Yb4SiSe3 (P2/c)

Yb4SiSe3 was derived from Y4SiSe3 (I4/mmm; itself a constructed crystal) by replacing Y by Yb, then rearranging the Si and Se atoms into a pattern of space group P2/c.

How was it computed?
We optimised the atoms and lattice with plane-wave r2SCAN in our DFT code, keeping the symmetry. We then ran the hybrid HSE06 (our DFT code) on the result. For comparison we relaxed it with PBEsol (our DFT code) and the machine-learned potential PET-OMat-S.

Computing times, on virtual CPUs of a shared AMD EPYC server
Method | k-points | One run
r2SCAN (our DFT code) | 5×5×4 | 2.8 min on 6 CPUs
r2SCAN (VASP) | 5×5×4 | not given
PBEsol (our DFT code) | 5×5×4 | 3.4 min on 2 CPUs
HSE06 (our DFT code) | 5×5×4 | 8.2 min on 16 CPUs
HSE12s (our DFT code) | 5×5×4 | 9.1 min on 16 CPUs
PET-OMat-S | n/a | under 1 s on 1 CPU
One run is the wall time to compute the 16-atom cell from scratch, at fixed geometry with those k-points, plus any analysis of its bands, orbitals and charges, which differs between methods.

HSE06 tends to make a metal's bands too wide and its moments too large, so a GGA is often nearer to measurement. The density of states is a broadened average over interpolated bands, and can be 20% or more from the value at the Fermi level itself. A review of the runs doubts the density of states from r2SCAN (our DFT code) and PBEsol (our DFT code), as the average over energy may be far from the value at the Fermi level itself, and can even change the other way.

Where are the atoms?
Monoclinic, P2/c (No. 13), with a = 7.241 Å, b = 8.246 Å, c = 7.031 Å, β = 109.3°
Si 2e (0, 0.382, 1/4)
Se 2f (1/2, 0.120, 1/4), 2f (1/2, 0.627, 1/4), 2e (0, 0.122, 3/4)
Yb 4g (0.247, 0.376, 0.001), 4g (0.245, 0.131, 0.495)

What does the calculation predict?
Method | Formation energy (eV/atom) | Volume per atom (Å³) | Bulk modulus (GPa) | Density of states within 0.4 eV of E_F (states/eV per atom)
r2SCAN | −1.768 | 24.77 | n/a | 6.00
HSE06 | n/a | n/a | n/a | 0.62
PBEsol | −1.543 | 23.53 | n/a | 5.53
PET-OMat-S | −1.508 | 22.98 | 76 | n/a

It has no band gap in r2SCAN. It has none in HSE06 or HSE12s either. In VASP, r2SCAN gives a density of states within 0.4 eV of E_F of 0.53 states/eV per atom.

What is known of its stability?
At 0 K, PET-OMat-S finds no imaginary vibration in a supercell of 64 atoms. In r2SCAN another ordering, of space group Pmmm, lies 6 meV/atom lower.